Relaxed surfaces of ZnCdHg2S4 (P2221)

Miller indices refer to the conventional cell with roughly a = 5.8 Å, b = 23.1 Å, c = 5.8 Å. A slab's termination, or an adsorbate's site, needn't be the most stable one. Unless it was free, the lattice is the bulk crystal's, which may come from another functional.

A (010) slab (4 Cd, 8 Hg, 16 S and 4 Zn atoms), relaxed in r2SCAN with the first 22 atoms held:
32
Lattice="5.7637 0 0 0 5.7843 0 0 0 37.3472" pbc="T T F"
S 1.39 0 11.741
S 4.374 2.893 11.741
Hg 2.882 1.446 13.203
Hg 0 4.338 13.357
S 1.553 2.944 14.819
S 4.211 5.732 14.819
Cd 0 1.446 16.173
Zn 2.882 4.338 16.157
S 4.311 3.061 17.515
S 1.453 5.616 17.515
Cd 2.882 1.446 18.879
Zn 0 4.338 18.852
S 4.506 0 20.213
S 1.258 2.892 20.213
Cd 2.882 4.338 21.547
Zn 0 1.446 21.574
S 1.453 0.168 22.911
S 4.311 2.724 22.911
Zn 2.882 1.446 24.27
Cd 0 4.338 24.253
S 4.211 0.052 25.607
S 1.553 2.84 25.607
Hg 0 4.338 8.376
S 4.108 0.177 8.589
S 1.655 2.715 8.589
Hg 0 1.446 10.13
Hg 2.882 4.338 10.24
Hg 0 1.446 27.101
Hg 2.882 4.338 27.227
S 4.542 3.067 28.759
S 1.222 5.609 28.759
Hg 2.882 1.446 28.973

A (010) slab (8 Cd, 16 Hg, 32 S and 8 Zn atoms), relaxed in r2SCAN:
64
Lattice="5.7843 0 0 0 11.5273 0 0 0 37.4828" pbc="T T F"
S 2.542 3.703 7.047
S 0.35 7.824 7.047
Hg 1.446 5.764 7.212
Hg 4.139 3.974 8.731
Hg 4.538 7.554 8.731
Hg 1.446 0 9.985
S 0.084 4.629 10.225
S 2.808 6.899 10.225
S 3.146 1.551 10.295
S 5.53 9.976 10.295
Hg 1.419 2.997 11.587
Hg 1.473 8.531 11.587
Hg 4.338 5.764 11.996
Hg 4.338 0 12.079
S 0.017 1.613 13.335
S 2.875 9.914 13.335
S 2.907 4.188 13.365
S 5.769 7.34 13.365
Cd 1.446 0 14.704
Zn 4.341 2.881 14.678
Cd 1.446 5.764 14.724
Zn 4.335 8.646 14.678
S 3.071 1.443 16.038
S 5.605 10.084 16.038
S 5.609 4.308 16.05
S 3.068 7.219 16.05
Zn 4.338 0 17.39
Cd 1.452 2.877 17.398
Zn 4.338 5.764 17.386
Cd 1.441 8.651 17.398
S 0.001 1.263 18.742
S 2.893 4.501 18.741
S -0.001 7.026 18.741
S 2.892 10.265 18.742
Zn 1.446 0 20.097
Cd 4.344 2.887 20.085
Zn 1.446 5.764 20.093
Cd 4.333 8.641 20.085
S 2.716 1.456 21.432
S 0.179 4.32 21.445
S 2.713 7.207 21.445
S 0.176 10.072 21.432
Cd 4.338 0 22.759
Zn 1.449 2.882 22.805
Cd 4.338 5.764 22.779
Zn 1.443 8.645 22.805
S 0.015 1.576 24.118
S 2.909 4.151 24.148
S 5.768 7.377 24.148
S 2.877 9.951 24.118
Hg 1.446 5.764 25.404
Hg 1.446 0 25.487
Hg 4.311 2.767 25.895
Hg 4.365 8.76 25.895
S 0.254 4.213 27.188
S 2.638 7.315 27.188
S 2.977 1.135 27.258
S 5.7 10.392 27.258
Hg 4.338 5.764 27.498
Hg 1.247 1.79 28.752
Hg 1.646 9.738 28.752
Hg 4.338 0 30.271
S 5.435 2.061 30.436
S 3.242 9.467 30.436

A (140) slab (12 Cd, 24 Hg, 48 S and 12 Zn atoms), relaxed in r2SCAN with the first 32 atoms held:
96
Lattice="5.7843 0 0 0 32.6383 0 0 0 25.2773" pbc="T T F"
S 0.052 17.129 11.27
Cd 4.338 15.073 11.413
S 0 21.301 11.448
Cd 4.338 11.123 11.541
S 0.168 13.097 11.493
Hg 4.338 19.212 11.471
Hg 4.338 23.42 11.599
S 0 25.512 11.586
Zn 4.338 7.179 11.677
S 0 9.031 11.748
Hg 4.338 27.635 11.734
S 0 29.731 11.717
S 5.732 1.35 11.809
Zn 4.338 3.236 11.813
S 5.616 5.206 11.761
Hg 4.338 31.856 11.875
Hg 1.446 17.067 13.402
S 2.892 7.254 13.529
S 2.724 11.079 13.516
Zn 1.446 13.05 13.464
S 2.84 14.935 13.468
Hg 1.446 21.288 13.543
Zn 1.446 9.106 13.6
S 2.892 19.193 13.56
Cd 1.446 5.162 13.736
S 2.892 23.412 13.691
Hg 1.446 25.503 13.678
S 3.061 3.188 13.784
S 2.893 27.623 13.83
Hg 1.446 29.712 13.806
Cd 1.446 1.212 13.865
S 2.944 31.795 14.008
S 5.733 21.266 7.106
S 0.014 25.522 7.201
S 0.002 29.724 7.323
S 0.037 1.24 7.43
S 0.183 17.121 7.355
S 0.067 5.442 7.569
S 5.678 9.194 7.564
S 0.108 12.973 7.565
Cd 4.665 19.155 7.844
Hg 4.684 23.401 7.811
Cd 4.694 15.093 7.923
Hg 4.664 27.601 7.951
Zn 4.698 11.146 8.111
Hg 4.646 31.797 8.099
Hg 4.72 3.342 8.177
Zn 4.707 7.272 8.214
Hg 1.368 21.225 9.186
Zn 1.408 17.113 9.319
Hg 1.366 25.442 9.338
S 2.7 15.136 9.438
S 2.741 19.055 9.42
S 2.876 11.289 9.475
Zn 1.424 13.152 9.464
S 2.818 23.335 9.497
Hg 1.345 29.648 9.453
Hg 1.342 1.202 9.583
Cd 1.414 9.207 9.582
S 2.82 27.559 9.637
Cd 1.411 5.252 9.715
S 3.029 7.234 9.743
S 2.815 31.746 9.786
S 2.927 3.218 9.935
S 0.035 13.067 15.343
S 0.136 9.051 15.535
S 5.707 17.177 15.492
Cd 4.303 11.033 15.562
S 5.712 21.365 15.641
Cd 4.307 7.078 15.696
Hg 4.234 15.084 15.694
S 5.593 1.149 15.84
Zn 4.316 3.133 15.813
S 5.768 4.996 15.803
Hg 4.237 19.275 15.824
S 5.71 25.589 15.78
Hg 4.258 23.482 15.94
S 5.633 29.868 15.858
Zn 4.301 31.81 15.959
Hg 4.26 27.699 16.091
Zn 1.815 9.013 17.063
Hg 1.828 12.943 17.1
Zn 1.806 5.14 17.166
Hg 1.754 17.126 17.179
Hg 1.772 21.323 17.326
Cd 1.802 1.192 17.355
Cd 1.773 29.769 17.434
Hg 1.792 25.523 17.466
S 3 3.312 17.712
S 2.786 7.092 17.714
S 2.96 10.843 17.708
S 2.929 15.045 17.847
S 3.076 31.802 17.923
S 2.894 19.2 17.954
S 2.906 23.401 18.076
S 2.841 27.658 18.172

A (101) slab (12 Cd, 24 Hg, 48 S and 12 Zn atoms), relaxed in r2SCAN with the first 32 atoms held:
96
Lattice="8.1657 0 0 0 23.1028 0 0 0 24.8442" pbc="T T F"
S 5.229 0 11.273
S 1.059 17.709 11.286
Cd 7.141 4.04 11.402
Zn 3.058 4.056 11.402
S 1.133 5.394 11.36
S 4.984 5.394 11.445
Hg 3.058 9.944 11.402
Hg 7.141 10.08 11.402
S 1.049 11.551 11.37
S 5.068 11.551 11.435
Hg 3.058 16.093 11.402
Hg 7.141 16.246 11.402
Zn 7.141 21.742 11.402
Cd 3.058 21.769 11.402
S 0.888 0 11.532
S 5.058 17.709 11.518
S 2.955 2.698 13.316
S 7.021 20.405 13.334
Cd 5.107 1.334 13.444
Zn 1.024 1.361 13.444
Hg 1.024 6.856 13.444
Hg 5.107 7.01 13.444
S 7.185 8.473 13.408
Hg 1.024 13.023 13.444
Hg 5.107 13.159 13.444
S 7.185 14.63 13.407
Zn 5.107 19.046 13.444
Cd 1.024 19.063 13.444
S 3.029 8.473 13.48
S 3.03 14.63 13.481
S 7.259 2.698 13.571
S 3.194 20.405 13.554
S 1.135 0.053 7.138
S 0.869 5.37 7.12
S 5.211 5.463 7.087
S 0.975 11.537 7.106
S 5.121 11.549 7.109
S 5.126 17.687 7.141
S 0.942 17.804 7.339
S 4.935 0.095 7.353
Cd 3.068 4.384 7.71
Cd 7.135 22.139 7.745
Zn 7.089 4.396 7.768
Hg 7.126 10.274 7.843
Hg 3.05 10.364 7.758
Hg 3.027 16.585 7.802
Zn 3.006 22.104 7.827
Hg 7.115 16.427 7.898
Hg 1.037 13.014 9.148
Hg 5.084 6.787 9.239
Hg 1.016 6.863 9.152
Hg 5.079 12.945 9.207
Cd 1.021 1.32 9.327
Zn 5.074 1.321 9.314
S 7.016 2.672 9.257
S 3.063 8.408 9.329
S 3.071 14.571 9.331
Zn 0.994 19.012 9.31
Cd 5.108 19.009 9.298
S 2.935 20.36 9.291
S 7.122 8.383 9.432
S 7.127 14.513 9.45
S 3.164 2.673 9.532
S 7.252 20.367 9.515
S 5.14 17.618 15.303
S 1.155 23.065 15.304
S 5.227 5.367 15.434
S 5.12 11.465 15.425
Cd 3.067 4.017 15.534
S 0.907 5.378 15.544
S 1.016 11.494 15.511
S 1.016 17.616 15.539
Zn 3.057 21.71 15.529
Cd 7.177 21.727 15.535
Zn 7.15 4.012 15.552
Hg 7.16 9.866 15.615
Hg 7.14 16.015 15.623
S 4.997 23.057 15.58
Hg 3.061 9.936 15.691
Hg 3.104 16.105 15.677
Zn 5.075 1.708 17.037
Hg 5.135 7.246 17.046
Hg 5.118 13.36 17.006
Zn 1.025 19.363 16.994
Cd 1.044 1.692 17.114
Hg 1.002 7.332 17.12
Hg 1.036 13.457 17.066
Cd 5.106 19.4 17.061
S 7.021 2.772 17.504
S 2.927 20.49 17.492
S 3.192 2.739 17.719
S 3.108 14.641 17.728
S 7.127 14.641 17.73
S 7.291 20.382 17.671
S 3.096 8.474 17.751
S 7.12 8.553 17.772

A (041) slab (12 Cd, 24 Hg, 48 S and 12 Zn atoms), relaxed in r2SCAN with the first 32 atoms held:
96
Lattice="5.7637 0 0 0 32.6967 0 0 0 25.1581" pbc="T T F"
S 4.211 12.55 11.297
Zn 2.882 14.481 11.336
S 4.311 16.345 11.277
Hg 2.882 6.228 11.415
S 4.374 8.291 11.395
Hg 2.882 10.347 11.382
S 4.277 4.069 11.53
Cd 2.882 18.451 11.453
S 4.506 20.417 11.53
Hg 2.882 1.91 11.646
Cd 2.882 22.383 11.608
Zn 2.882 26.353 11.725
Hg 2.882 30.487 11.679
S 4.374 32.544 11.666
S 4.311 24.489 11.784
S 4.211 28.285 11.764
Hg 0 12.503 13.317
S 1.553 14.523 13.267
S 1.39 10.338 13.439
Cd 0 16.539 13.367
Zn 0 20.479 13.515
Hg 0 4.052 13.594
S 1.487 6.115 13.574
Hg 0 8.179 13.554
S 1.453 18.63 13.559
S 1.258 22.464 13.574
Zn 0 24.449 13.633
S 1.453 26.298 13.589
S 1.39 1.893 13.709
Cd 0 28.388 13.78
Hg 0 32.425 13.831
S 1.553 30.405 13.881
S 4.35 4.088 7.117
S 4.203 8.439 7.074
S 4.279 12.222 7.152
S 4.312 32.569 7.23
S 4.559 16.39 7.362
S 4.431 28.421 7.363
S 4.347 24.179 7.509
S 4.441 20.495 7.596
Hg 3.258 6.232 7.669
Hg 3.205 2.014 7.835
Zn 3.201 10.348 7.788
Cd 3.245 14.356 7.814
Cd 3.243 18.378 7.969
Hg 3.305 26.34 8.034
Hg 3.196 30.477 7.991
Zn 3.249 22.32 8.144
Hg 5.691 8.284 9.105
S 1.456 10.357 9.236
Cd 5.736 12.422 9.216
Hg 5.63 4.073 9.319
S 1.357 6.182 9.359
Zn 5.729 16.403 9.362
Hg 5.649 32.603 9.363
S 1.374 1.99 9.542
S 1.399 14.527 9.491
S 1.25 18.384 9.486
Zn 5.755 20.375 9.494
S 1.445 22.237 9.522
Cd 5.736 24.33 9.625
Hg 5.644 28.335 9.602
S 1.337 30.484 9.649
S 1.514 26.347 9.817
S 4.278 12.411 15.432
S 4.199 16.627 15.373
S 4.289 20.431 15.352
Zn 2.861 18.559 15.484
S 4.228 8.203 15.599
Hg 2.759 10.337 15.645
Hg 2.763 14.476 15.607
Cd 2.846 22.526 15.617
S 4.454 24.504 15.574
S 4.261 3.968 15.706
Cd 2.847 26.475 15.766
S 4.291 28.57 15.844
S 4.131 32.4 15.817
Hg 2.749 1.904 15.929
Hg 2.792 6.066 15.858
Zn 2.85 30.436 15.872
Hg 0.347 16.613 16.978
Cd 0.368 20.594 17.026
Hg 0.339 12.371 17.144
Zn 0.365 24.556 17.117
Zn 0.351 28.46 17.217
Hg 0.333 8.209 17.262
Hg 0.357 3.962 17.42
Cd 0.316 32.413 17.373
S 1.729 18.592 17.504
S 1.443 14.512 17.745
S 1.459 22.688 17.729
S 1.311 26.493 17.769
S 1.532 30.303 17.773
S 1.501 10.314 17.857
S 1.443 6.112 17.996
S 1.408 1.826 18.08
